Relaxed structures: Fm-3m PaAs(100) on P-3m1 CaZn2As2(10-11)

4 cells of PaAs(100) on 2 of CaZn2As2(10-11), with [011] along [1-210]; the film is strained by +1.4% and −4.0% in the plane and +0.6% along its normal. The learned potential PET-MAD placed the film on the substrate, for up to three pairs of terminations. DFT then relaxed up to 6 Å on each side of the interface, with the rest of the substrate held and the rest of the film rigid, and the same atoms of each slab alone.

The interface (44 As, 14 Ca, 16 Pa and 28 Zn atoms), relaxed in r2SCAN+rVV10:
102
Lattice="4.1336 0 0 0 15.6584 0 0 0 44.8" pbc="T T F"
Zn 4.13 2.436 6.728
Zn 2.063 10.265 6.728
As 2.062 3.704 6.847
As 4.129 11.533 6.847
Ca 4.125 5.819 7.17
Ca 2.058 13.649 7.17
As 4.125 0.099 7.293
As 2.058 7.928 7.293
Zn 2.06 1.232 8.197
Zn 4.127 9.061 8.197
Zn 2.067 4.061 9.349
Zn 0 11.891 9.349
As 4.131 5.314 10.078
As 2.064 13.143 10.078
Ca 2.063 7.471 10.318
Ca 4.13 15.301 10.318
As 2.064 1.788 10.601
As 4.131 9.617 10.601
Zn 0 3.026 11.264
Zn 2.067 10.855 11.264
Zn 0 5.731 12.557
Zn 2.067 13.56 12.557
As 2.067 6.963 13.265
As 0 14.792 13.265
Ca 2.067 1.282 13.503
Ca 0 9.111 13.503
As 0 3.43 13.74
As 2.067 11.259 13.74
Zn 2.067 4.662 14.448
Zn 0 12.492 14.448
Zn 2.067 7.367 15.741
Zn 0 15.197 15.741
As 2.067 0.77 16.449
As 0 8.6 16.449
Ca 0 2.919 16.686
Ca 2.067 10.748 16.686
As 2.067 5.067 16.924
As 0 12.896 16.924
Zn 0 6.299 17.632
Zn 2.067 14.129 17.632
Zn 2.067 1.175 18.924
Zn 0 9.004 18.924
As 0 2.407 19.633
As 2.067 10.236 19.633
Ca 2.067 4.556 19.87
Ca 0 12.385 19.87
As 0 6.704 20.107
As 2.067 14.533 20.107
Zn 0 0.107 20.815
Zn 2.067 7.936 20.815
Zn 0 2.812 22.108
Zn 2.067 10.641 22.108
As 2.022 4.051 22.82
As 0.045 11.88 22.82
Ca 4.046 6.197 23.08
Ca 2.155 14.027 23.08
As 0.118 0.507 23.268
As 1.95 8.336 23.268
Zn 2.21 1.74 23.935
Zn 3.992 9.569 23.935
Zn 1.975 4.602 25.253
Zn 0.095 12.432 25.253
As 3.918 5.815 26.143
As 2.285 13.643 26.142
Ca 0.275 0.112 26.219
Ca 1.794 7.941 26.219
As 2.332 2.238 26.373
As 3.87 10.068 26.373
Zn 0.232 3.519 26.944
Zn 1.837 11.347 26.944
As 1.144 7.79 29.143
As 0.934 15.618 29.143
As 1.056 3.899 29.282
Pa 3.206 5.845 29.284
As 1.023 11.729 29.282
Pa 3.006 13.674 29.285
Pa 3.003 1.904 29.389
Pa 3.209 9.733 29.389
Pa 1.053 7.769 32.111
Pa 1.024 15.598 32.111
As 3.095 1.895 32.237
Pa 1.027 3.855 32.16
As 3.105 5.813 32.182
As 3.116 9.724 32.237
Pa 1.051 11.684 32.16
As 3.106 13.642 32.183
As 1.035 3.857 34.986
As 1.035 7.771 34.986
As 1.035 11.686 34.986
As 1.035 15.601 34.986
Pa 3.106 1.897 35.104
Pa 3.106 5.812 35.104
Pa 3.106 9.727 35.104
Pa 3.106 13.641 35.104
Pa 1.04 3.838 37.734
Pa 1.04 7.753 37.734
Pa 1.04 11.667 37.734
Pa 1.04 15.582 37.734
As 3.102 1.877 38.13
As 3.102 5.792 38.13
As 3.102 9.706 38.13
As 3.102 13.621 38.13

The strained slab of Fm-3m PaAs(100) alone (16 As and 16 Pa atoms), relaxed in r2SCAN+rVV10:
32
Lattice="4.1336 0 0 0 15.6584 0 0 0 22.4" pbc="T T F"
As 1.035 3.872 6.652
As 1.035 7.786 6.652
As 1.035 11.701 6.652
As 1.035 15.615 6.652
Pa 3.1 1.914 7.056
Pa 3.1 5.829 7.056
Pa 3.1 9.743 7.056
Pa 3.1 13.658 7.056
Pa 1.031 3.88 9.689
Pa 1.031 7.795 9.689
Pa 1.031 11.709 9.689
Pa 1.031 15.624 9.689
As 3.099 1.923 9.852
As 3.099 5.837 9.852
As 3.099 9.752 9.852
As 3.099 13.666 9.852
As 1.028 3.886 12.578
As 1.028 7.8 12.578
As 1.028 11.715 12.578
As 1.028 15.629 12.578
Pa 3.099 1.926 12.697
Pa 3.099 5.841 12.697
Pa 3.099 9.756 12.697
Pa 3.099 13.67 12.697
Pa 1.033 3.867 15.327
Pa 1.033 7.782 15.327
Pa 1.033 11.696 15.327
Pa 1.033 15.611 15.327
As 3.095 1.906 15.723
As 3.095 5.821 15.723
As 3.095 9.735 15.723
As 3.095 13.65 15.723
